Relaxed structures from a DFT study of Mg on Ga's site at the Ga core of the perfect 60° dislocation in GaAs (F-43m)

They can include metastable forms and reference structures, such as a clean host or a free molecule. Learned potentials proposed many of the starting structures, and made any amorphous part.

The defect in the dipole's cell (As288Ga287Mg, charge +1), relaxed in r2SCAN:
576
Lattice="18.9511 -19.7375 -0.8986 22.6495 19.7375 0.508 0 0 16.0337" pbc="T T T"
As 23.011 -3.709 -0.003
Ga 18.337 -2.876 -0.015
Ga 25.321 -2.87 0.002
Ga 23.18 -6.174 0.132
As 16.095 -3.748 0.078
As 20.636 -16.858 0.216
Ga 23.017 -16.023 0.208
As 23.184 -13.558 0.238
Ga 25.55 -12.766 0.249
As 25.602 -10.278 0.227
Ga 20.924 -9.453 0.221
As 20.87 -6.991 0.156
As 27.949 -6.931 0.199
Ga 16.268 -6.19 0.22
As 30.304 -3.465 0.175
Ga 16.097 -16.036 0.286
As 16.262 -13.581 0.34
Ga 18.569 -12.741 0.272
As 18.618 -10.284 0.27
Ga 27.95 -9.445 0.264
Ga 30.291 -6.011 0.262
Ga 14.067 -9.478 0.392
As 14.01 -7.054 0.392
Ga 11.642 -3.009 0.413
As 11.137 -0.636 0.381
As 11.783 -10.287 0.523
Ga 32.81 -2.731 0.508
Ga 9.473 -6.363 0.625
As 7.16 -7.043 0.732
As 40.433 -0.441 0.659
As 9.469 -3.98 0.751
Ga 35.8 0.479 0.774
Ga 5.166 -2.852 0.882
As 33.274 -0.287 0.922
As 36.421 2.884 0.876
Ga 1.197 0.443 1.045
Ga 32.113 3.952 1.046
Ga 34.44 7.044 0.978
As 5.702 -0.436 1.076
Ga 8.127 0.337 1.069
As 8.817 2.747 1.138
As 29.906 3.064 1.135
As 32.134 6.346 1.088
As 11.313 6.002 1.246
Ga 27.56 7.089 1.245
Ga 29.812 10.286 1.171
Mg 30.627 0.629 1.33
Ga 11.356 3.454 1.262
As 25.318 6.177 1.349
Ga 13.651 6.921 1.322
As 13.656 9.44 1.27
As 27.517 9.508 1.263
Ga 16.001 10.263 1.345
Ga 25.328 13.592 1.345
Ga 25.481 3.724 1.407
As 18.407 6.149 1.404
Ga 20.715 6.977 1.401
As 20.669 9.441 1.376
Ga 22.973 10.278 1.352
As 23.025 12.738 1.384
As 16.064 12.75 1.352
Ga 18.422 13.551 1.396
As 25.5 16.045 1.427
As 14.445 -0.536 1.541
As 16.256 2.835 1.457
As 23.229 2.857 1.499
Ga 18.563 3.683 1.487
As 18.62 16.016 1.458
Ga 20.992 16.858 1.468
As 21.367 -0.438 1.734
As 28.342 -0.375 1.706
Ga 16.68 0.389 1.66
Ga 23.633 0.412 1.714
As 19.516 -3.712 2.012
Ga 21.799 -2.88 1.972
As 26.58 -3.687 2.05
Ga 14.93 -2.92 2.064
Ga 28.898 -2.763 2.084
Ga 19.527 -16.021 2.226
Ga 22.034 -12.735 2.242
As 22.086 -10.271 2.228
Ga 24.417 -9.46 2.221
As 17.418 -7.01 2.226
As 24.378 -6.989 2.153
Ga 19.7 -6.169 2.152
Ga 26.705 -6.154 2.18
As 17.192 -16.881 2.27
As 19.703 -13.563 2.269
As 29.117 -10.32 2.288
Ga 17.48 -9.459 2.279
As 31.475 -6.893 2.299
Ga 15.167 -12.733 2.359
As 15.194 -10.295 2.383
Ga 12.869 -6.259 2.412
Ga 33.854 -6.131 2.447
As 12.745 -3.846 2.398
Ga 10.635 -9.517 2.548
As 34.019 -3.649 2.484
As 10.611 -7.118 2.604
Ga 36.449 -2.872 2.566
As 36.997 -0.441 2.67
Ga 39.364 0.421 2.662
Ga 6.071 -6.203 2.76
Ga 8.457 -3.087 2.796
As 6.156 -3.772 2.863
Ga 35.412 3.777 2.907
As 33.124 3.054 3.045
As 35.524 6.205 2.968
As 9.042 -0.721 3.097
As 2.263 -0.411 3.052
Ga 4.641 0.44 3.079
As 5.197 2.867 3.11
Ga 7.648 3.624 3.137
Ga 30.984 7.117 3.101
Ga 28.813 3.879 3.152
As 7.756 6.114 3.16
As 28.711 6.297 3.215
Ga 10.137 6.891 3.23
As 30.96 9.521 3.154
As 12.667 2.708 3.305
As 24.113 9.453 3.348
Ga 12.487 10.317 3.253
Ga 26.392 10.31 3.284
As 26.422 12.747 3.335
Ga 13.145 0.242 3.424
Ga 32.344 0.727 3.361
As 26.635 2.888 3.405
Ga 14.99 3.637 3.418
As 14.879 6.121 3.35
As 21.887 6.155 3.409
Ga 17.208 6.963 3.394
Ga 24.17 6.999 3.356
As 17.179 9.44 3.36
Ga 19.507 10.261 3.38
As 19.569 12.728 3.401
Ga 21.896 13.564 3.397
Ga 24.426 16.893 3.445
As 19.775 2.856 3.515
Ga 22.057 3.696 3.486
As 22.093 16.025 3.468
Ga 27.117 0.452 3.642
As 17.903 -0.44 3.711
As 24.857 -0.425 3.74
Ga 20.171 0.409 3.702
As 23.014 -3.705 4.007
Ga 18.338 -2.874 3.994
Ga 25.323 -2.864 4.005
Ga 23.183 -6.169 4.141
As 16.096 -3.746 4.088
As 20.636 -16.858 4.225
Ga 23.017 -16.023 4.218
As 23.185 -13.556 4.246
As 25.607 -10.273 4.235
Ga 20.927 -9.449 4.23
As 20.873 -6.987 4.166
As 27.963 -6.919 4.205
Ga 16.269 -6.187 4.229
As 30.353 -3.427 4.156
Ga 16.119 -16.028 4.289
As 16.275 -13.576 4.347
Ga 25.552 -12.762 4.259
Ga 18.577 -12.736 4.28
As 18.622 -10.28 4.279
Ga 27.955 -9.436 4.274
Ga 30.307 -5.975 4.268
Ga 14.069 -9.472 4.4
As 14.012 -7.05 4.4
Ga 11.641 -3.009 4.421
As 11.134 -0.636 4.39
As 11.785 -10.275 4.532
Ga 32.93 -2.761 4.503
Ga 9.472 -6.364 4.634
As 7.159 -7.046 4.741
As 40.414 -0.43 4.681
Ga 36.068 0.433 4.727
As 9.467 -3.981 4.76
Ga 5.165 -2.851 4.891
As 33.784 -0.42 4.869
As 36.47 2.874 4.873
Ga 32.118 4.018 5.05
Ga 34.439 7.059 4.986
As 5.702 -0.435 5.086
Ga 8.127 0.338 5.078
Ga 1.185 0.443 5.061
As 8.817 2.747 5.147
As 32.124 6.397 5.096
As 29.886 3.155 5.172
Ga 27.573 7.066 5.241
Ga 29.812 10.283 5.181
Ga 30.49 0.805 5.32
Ga 11.355 3.455 5.271
As 11.313 6.003 5.255
Ga 13.651 6.923 5.33
As 13.656 9.442 5.279
As 27.522 9.491 5.269
Ga 25.478 3.726 5.392
As 18.408 6.15 5.412
As 25.322 6.177 5.354
Ga 20.715 6.978 5.408
As 20.669 9.442 5.384
Ga 16.001 10.269 5.355
Ga 22.973 10.278 5.359
As 23.025 12.738 5.393
As 16.06 12.756 5.364
Ga 18.417 13.556 5.408
Ga 25.327 13.594 5.354
As 25.499 16.047 5.437
As 14.445 -0.535 5.549
As 16.256 2.836 5.465
As 23.23 2.855 5.503
Ga 18.563 3.684 5.494
As 18.615 16.023 5.474
Ga 20.987 16.867 5.48
As 21.384 -0.435 5.741
As 28.374 -0.323 5.68
Ga 16.68 0.389 5.668
Ga 23.657 0.412 5.708
As 19.519 -3.71 6.021
As 26.616 -3.646 6.048
Ga 21.801 -2.877 5.98
Ga 14.93 -2.919 6.073
Ga 28.959 -2.731 6.068
Ga 19.531 -16.019 6.239
As 22.094 -10.263 6.236
Ga 24.426 -9.447 6.228
As 17.42 -7.008 6.234
As 24.394 -6.971 6.16
Ga 19.701 -6.166 6.161
Ga 26.724 -6.125 6.18
As 17.199 -16.88 6.282
As 19.708 -13.56 6.278
Ga 22.038 -12.729 6.251
As 29.117 -10.319 6.297
Ga 17.482 -9.457 6.287
As 31.475 -6.891 6.306
Ga 15.172 -12.73 6.363
As 15.197 -10.293 6.39
Ga 12.87 -6.258 6.421
As 12.744 -3.845 6.406
Ga 33.853 -6.137 6.473
As 34.02 -3.661 6.537
Ga 10.636 -9.514 6.558
As 10.612 -7.116 6.613
Ga 36.45 -2.867 6.591
Ga 39.379 0.419 6.724
Ga 32.523 0.662 6.708
Ga 6.07 -6.203 6.768
Ga 8.456 -3.087 6.805
As 37.027 -0.442 6.754
As 6.154 -3.772 6.872
Ga 35.427 3.779 6.886
As 33.149 3.043 6.991
As 35.533 6.206 6.964
As 9.041 -0.72 7.106
As 2.26 -0.409 7.063
Ga 4.639 0.441 7.088
As 5.197 2.867 7.12
Ga 7.647 3.624 7.146
Ga 30.985 7.128 7.121
Ga 28.772 3.897 7.183
As 7.756 6.114 7.169
As 28.712 6.31 7.243
Ga 10.137 6.892 7.238
As 30.96 9.529 7.17
As 12.667 2.709 7.314
Ga 12.486 10.32 7.26
Ga 26.394 10.306 7.287
As 26.422 12.744 7.341
Ga 13.145 0.242 7.432
As 26.605 2.914 7.421
Ga 14.991 3.638 7.426
As 14.879 6.122 7.358
As 21.887 6.156 7.416
Ga 17.208 6.964 7.402
Ga 24.17 6.998 7.362
As 17.179 9.441 7.369
As 24.113 9.452 7.356
Ga 19.507 10.262 7.388
As 19.568 12.73 7.41
Ga 21.895 13.565 7.406
As 19.776 2.856 7.522
Ga 22.057 3.698 7.49
As 22.091 16.026 7.476
Ga 24.425 16.895 7.455
Ga 27.133 0.504 7.634
As 17.906 -0.44 7.717
As 24.885 -0.418 7.745
Ga 20.175 0.409 7.704
As 23.025 -3.699 8.012
Ga 18.338 -2.874 8.002
Ga 25.337 -2.859 8.005
Ga 23.188 -6.164 8.147
As 16.096 -3.747 8.096
As 20.639 -16.856 8.238
Ga 23.019 -16.021 8.228
As 25.607 -10.271 8.243
Ga 20.929 -9.448 8.237
As 20.878 -6.985 8.173
As 27.96 -6.918 8.211
Ga 16.268 -6.189 8.237
As 30.335 -3.434 8.17
Ga 16.106 -16.037 8.292
As 23.186 -13.555 8.256
Ga 25.552 -12.761 8.267
Ga 18.574 -12.739 8.287
As 18.623 -10.281 8.287
Ga 27.954 -9.435 8.28
Ga 30.301 -5.984 8.274
As 16.27 -13.581 8.354
Ga 14.066 -9.478 8.407
As 14.01 -7.054 8.408
Ga 11.641 -3.008 8.429
As 11.133 -0.635 8.398
As 11.783 -10.288 8.538
Ga 32.859 -2.73 8.513
Ga 9.472 -6.362 8.643
As 40.441 -0.44 8.717
Ga 35.865 0.442 8.715
As 7.159 -7.042 8.752
As 9.468 -3.98 8.768
As 33.44 -0.298 8.757
Ga 5.164 -2.851 8.901
As 36.445 2.864 8.868
Ga 32.146 3.953 9.022
Ga 34.438 7.043 8.986
As 5.697 -0.435 9.097
Ga 8.124 0.338 9.088
Ga 1.2 0.444 9.084
As 32.129 6.347 9.091
As 8.816 2.747 9.156
As 29.901 3.124 9.176
Ga 29.811 10.288 9.194
Ga 11.355 3.454 9.28
As 11.313 6.003 9.263
Ga 13.651 6.923 9.339
Ga 27.564 7.082 9.256
As 13.656 9.442 9.286
As 27.518 9.503 9.28
Ga 25.46 3.733 9.422
As 18.408 6.15 9.42
As 25.317 6.182 9.367
Ga 20.715 6.979 9.416
As 20.668 9.443 9.393
Ga 16.002 10.263 9.367
Ga 22.973 10.278 9.367
As 16.065 12.748 9.38
As 23.024 12.739 9.402
Ga 18.421 13.553 9.421
Ga 25.326 13.594 9.36
As 25.497 16.047 9.445
As 16.258 2.836 9.473
As 23.22 2.856 9.513
Ga 18.565 3.684 9.502
As 18.619 16.018 9.492
Ga 20.991 16.861 9.495
As 14.446 -0.536 9.555
As 21.384 -0.436 9.743
As 28.281 -0.364 9.739
Ga 16.681 0.389 9.674
Ga 23.655 0.415 9.707
As 19.521 -3.71 10.028
Ga 21.804 -2.878 9.985
As 26.609 -3.656 10.06
Ga 14.929 -2.92 10.08
Ga 28.957 -2.77 10.104
Ga 30.255 0.912 10.074
Ga 19.521 -16.022 10.246
As 22.091 -10.265 10.245
Ga 24.423 -9.45 10.236
As 17.421 -7.008 10.242
As 24.39 -6.974 10.169
Ga 19.702 -6.167 10.168
Ga 26.72 -6.134 10.19
As 17.184 -16.885 10.287
As 19.703 -13.563 10.286
Ga 22.035 -12.731 10.259
As 29.117 -10.318 10.304
Ga 17.482 -9.457 10.294
As 31.474 -6.89 10.313
Ga 15.173 -12.729 10.37
As 15.197 -10.293 10.398
Ga 12.869 -6.26 10.428
As 12.744 -3.847 10.413
Ga 33.849 -6.123 10.472
As 34.003 -3.636 10.525
Ga 10.636 -9.519 10.564
As 10.612 -7.119 10.62
Ga 36.433 -2.862 10.596
As 36.929 -0.426 10.721
Ga 39.319 0.419 10.707
Ga 6.071 -6.202 10.778
Ga 8.458 -3.086 10.813
Ga 32.537 0.726 10.831
As 6.157 -3.772 10.88
Ga 35.451 3.786 10.89
As 33.164 3.079 11.014
As 35.533 6.21 10.973
As 9.044 -0.721 11.113
As 2.262 -0.411 11.086
Ga 4.641 0.441 11.104
As 5.196 2.867 11.13
Ga 30.997 7.109 11.117
Ga 7.647 3.625 11.155
Ga 28.768 3.914 11.188
As 7.756 6.115 11.177
As 28.711 6.321 11.249
Ga 10.137 6.892 11.246
As 30.963 9.513 11.173
As 12.668 2.708 11.321
Ga 12.487 10.319 11.268
Ga 26.389 10.314 11.297
As 26.422 12.75 11.349
Ga 13.148 0.241 11.439
As 26.606 2.911 11.436
Ga 14.991 3.637 11.434
As 14.879 6.121 11.366
As 21.885 6.155 11.425
Ga 17.208 6.962 11.413
Ga 24.167 6.999 11.376
As 17.18 9.439 11.381
As 24.112 9.452 11.365
Ga 19.507 10.261 11.399
As 19.568 12.729 11.424
Ga 21.896 13.563 11.417
As 19.774 2.855 11.531
Ga 22.055 3.697 11.506
As 22.091 16.024 11.493
Ga 24.424 16.893 11.466
As 17.904 -0.441 11.722
Ga 20.173 0.408 11.709
Ga 27.053 0.489 11.697
As 24.827 -0.434 11.768
As 23.017 -3.706 12.022
Ga 18.338 -2.875 12.009
Ga 25.328 -2.87 12.02
As 16.096 -3.748 12.103
As 20.626 -16.859 12.246
Ga 23.012 -16.024 12.236
Ga 20.926 -9.451 12.246
As 20.874 -6.989 12.182
As 27.955 -6.924 12.222
Ga 16.268 -6.189 12.245
Ga 23.184 -6.17 12.157
As 30.33 -3.448 12.193
Ga 16.106 -16.038 12.304
As 23.182 -13.557 12.264
Ga 25.549 -12.764 12.275
Ga 18.572 -12.74 12.296
As 18.62 -10.283 12.295
As 25.604 -10.274 12.251
Ga 27.952 -9.441 12.289
Ga 30.298 -6 12.286
As 16.268 -13.582 12.363
Ga 14.067 -9.478 12.416
As 14.01 -7.054 12.416
Ga 11.642 -3.01 12.437
As 11.136 -0.636 12.405
As 11.783 -10.286 12.547
Ga 32.853 -2.76 12.525
Ga 9.473 -6.364 12.651
As 40.379 -0.429 12.717
Ga 35.872 0.442 12.746
As 7.161 -7.049 12.758
As 9.468 -3.982 12.776
As 33.458 -0.332 12.8
Ga 5.169 -2.851 12.908
As 36.445 2.864 12.881
Ga 32.144 3.966 13.05
Ga 34.439 7.046 12.997
As 5.71 -0.437 13.104
Ga 8.133 0.338 13.095
Ga 1.165 0.443 13.088
As 32.128 6.356 13.107
As 8.819 2.748 13.163
As 29.895 3.151 13.191
Ga 29.815 10.279 13.199
Ga 11.357 3.454 13.287
As 11.314 6.003 13.271
Ga 13.652 6.922 13.346
Ga 27.557 7.09 13.265
As 13.656 9.441 13.294
As 27.517 9.509 13.285
As 18.408 6.147 13.429
As 25.316 6.178 13.377
Ga 20.715 6.975 13.426
As 20.67 9.439 13.401
Ga 15.999 10.272 13.374
Ga 22.974 10.276 13.377
As 23.027 12.735 13.409
As 16.056 12.763 13.385
Ga 18.415 13.561 13.429
Ga 25.328 13.593 13.369
As 16.256 2.834 13.482
As 23.225 2.858 13.526
Ga 18.563 3.681 13.512
Ga 25.474 3.727 13.452
As 18.601 16.031 13.502
As 25.503 16.044 13.452
Ga 20.975 16.866 13.503
As 14.447 -0.537 13.564
Ga 16.681 0.388 13.682
Ga 23.627 0.416 13.735
As 21.364 -0.439 13.756
As 28.266 -0.365 13.758
As 19.516 -3.713 14.036
Ga 21.798 -2.881 13.995
As 26.601 -3.657 14.074
Ga 14.93 -2.92 14.088
Ga 28.948 -2.774 14.121
Ga 30.225 0.939 14.078
Ga 24.422 -9.453 14.246
As 24.387 -6.977 14.178
Ga 19.699 -6.169 14.177
Ga 26.716 -6.138 14.202
As 17.173 -16.885 14.304
Ga 19.515 -16.024 14.257
As 19.699 -13.564 14.296
Ga 22.032 -12.734 14.268
As 22.089 -10.268 14.253
As 29.116 -10.322 14.313
Ga 17.48 -9.458 14.303
As 17.418 -7.01 14.25
As 31.471 -6.898 14.324
Ga 15.171 -12.73 14.379
As 15.195 -10.294 14.407
Ga 12.87 -6.26 14.437
As 12.745 -3.847 14.422
Ga 33.843 -6.122 14.487
Ga 10.638 -9.518 14.574
As 10.613 -7.119 14.629
As 33.983 -3.631 14.553
Ga 36.414 -2.86 14.613
Ga 39.29 0.421 14.737
Ga 6.072 -6.204 14.784
Ga 8.459 -3.087 14.821
As 36.874 -0.418 14.777
Ga 32.537 0.722 14.85
As 6.158 -3.773 14.888
Ga 35.446 3.787 14.901
As 33.159 3.077 15.037
As 35.53 6.211 14.984
As 9.045 -0.721 15.122
As 2.267 -0.413 15.072
Ga 4.644 0.44 15.101
As 5.197 2.866 15.135
Ga 30.995 7.11 15.139
Ga 7.648 3.624 15.161
Ga 28.793 3.94 15.244
As 7.756 6.113 15.185
As 30.966 9.514 15.184
As 12.668 2.708 15.33
As 28.704 6.34 15.252
Ga 10.137 6.889 15.254
Ga 12.486 10.313 15.277
Ga 26.39 10.312 15.307
Ga 13.148 0.241 15.448
As 26.634 2.89 15.449
Ga 14.991 3.636 15.443
As 14.879 6.12 15.375
As 21.885 6.154 15.435
Ga 17.208 6.961 15.419
Ga 24.168 6.999 15.386
As 17.18 9.438 15.384
As 24.112 9.452 15.374
Ga 19.508 10.259 15.404
As 19.571 12.726 15.424
As 26.423 12.748 15.358
Ga 21.898 13.561 15.421
As 19.773 2.855 15.541
Ga 22.055 3.696 15.517
As 22.095 16.022 15.488
Ga 24.428 16.891 15.469
As 17.899 -0.442 15.734
Ga 20.166 0.408 15.725
As 24.816 -0.434 15.774
Ga 27.062 0.445 15.76
